Relaxed crystal structures

Sr2ZrSnO6 (P21/c), relaxed in r2SCAN:
{"group": "P2_1/n", "cell": {"a": 5.761, "b": 5.783, "c": 8.15, "beta": 89.95}, "sites": [["Sr", "4e", 0.0057, 0.526, 0.2504], ["Zr", "2a", 0, 0, 0], ["Sn", "2d", 0, 0, 0.5], ["O", "4e", -0.0675, -0.014, 0.2517], ["O", "4e", 0.2203, 0.2828, 0.0357], ["O", "4e", 0.2165, 0.28, 0.4647]]}

Sr3AlZrTaO9 (P3m1), relaxed in r2SCAN:
{"group": "P3m1", "cell": {"a": 5.619, "c": 6.907}, "sites": [["Sr", "1a", 0, 0, 0], ["Sr", "1b", "1/3", "2/3", 0.6726], ["Sr", "1c", "2/3", "1/3", 0.3414], ["Zr", "1a", 0, 0, 0.5203], ["Ta", "1b", "1/3", "2/3", 0.1552], ["Al", "1c", "2/3", "1/3", 0.836], ["O", "3d", 0.5029, 0.4971, 1.0008], ["O", "3d", 0.1706, 0.8294, 0.3303], ["O", "3d", 0.8262, 0.1738, 0.6815]]}

Sr2ZrGeO6 (R-3), relaxed in r2SCAN:
{"group": "R-3", "cell": {"a": 5.606, "c": 13.686}, "sites": [["Sr", "6c", 0, 0, 0.2504], ["Zr", "3a", 0, 0, 0], ["Ge", "3b", 0, 0, 0.5], ["O", "18f", 0.2037, 0.3486, 0.0869]]}

Sr2ZrGeO6 (Ima2), relaxed in r2SCAN:
{"group": "Ima2", "cell": {"a": 15.64, "b": 5.814, "c": 5.754}, "sites": [["Sr", "8c", 0.1333, 0.5305, 0.02], ["Zr", "4a", 0, 0, 0.0089], ["Ge", "4b", 0.25, 0.0497, 0.0338], ["O", "8c", -0.0166, 0.2505, 0.2555], ["O", "8c", 0.133, 0.042, -0.0034], ["O", "4b", 0.25, 0.3002, 0.2284], ["O", "4b", 0.25, 0.8073, 0.2306]]}

Sr2ZrGeO6 (Pnma), relaxed in r2SCAN:
{"group": "Pnma", "cell": {"a": 9.132, "b": 6.303, "c": 10.486}, "sites": [["Sr", "4c", 0.6763, 0.25, 0.2172], ["Sr", "4c", 0.6238, 0.25, 0.836], ["Zr", "4a", 0, 0, 0], ["Ge", "4c", 0.3233, 0.25, -0.0048], ["O", "4c", 0.9434, 0.25, 0.1286], ["O", "4c", 0.0335, 0.25, 0.8811], ["O", "8d", 0.224, 0.0336, 0.0648], ["O", "4c", 0.4987, 0.25, 0.0596], ["O", "4c", 0.3392, 0.25, 0.8307]]}

Sr2ZrGeO6 (I4/m), relaxed in PBE0:
{"group": "I4/m", "cell": {"a": 5.577, "c": 7.933}, "sites": [["Sr", "4d", 0, 0.5, 0.25], ["Zr", "2a", 0, 0, 0], ["Ge", "2b", 0, 0, 0.5], ["O", "4e", 0, 0, 0.2607], ["O", "8h", 0.2869, 0.2351, 0]]}
